Relaxed crystal structures

Hf7N (R-3), relaxed in r2SCAN:
{"group": "R-3", "cell": {"a": 8.417, "c": 7.818}, "sites": [["Hf", "18f", 0.0549, 0.2386, 0.665], ["Hf", "3a", 0, 0, 0], ["N", "3b", 0, 0, 0.5]]}

Hf5Ti3N (P63/mcm), no spin, relaxed in r2SCAN:
{"group": "P6_3/mcm", "cell": {"a": 8.193, "c": 5.703}, "sites": [["Hf", "4d", "1/3", "2/3", 0], ["Hf", "6g", 0.2172, 0, 0.25], ["Ti", "6g", 0.5886, 0, 0.25], ["N", "2b", 0, 0, 0]]}

Hf5Ag3N (P63/mcm), no spin, relaxed in r2SCAN:
{"group": "P6_3/mcm", "cell": {"a": 8.333, "c": 5.361}, "sites": [["Hf", "4d", "1/3", "2/3", 0], ["Hf", "6g", 0.2199, 0, 0.25], ["Ag", "6g", 0.5972, 0, 0.25], ["N", "2b", 0, 0, 0]]}
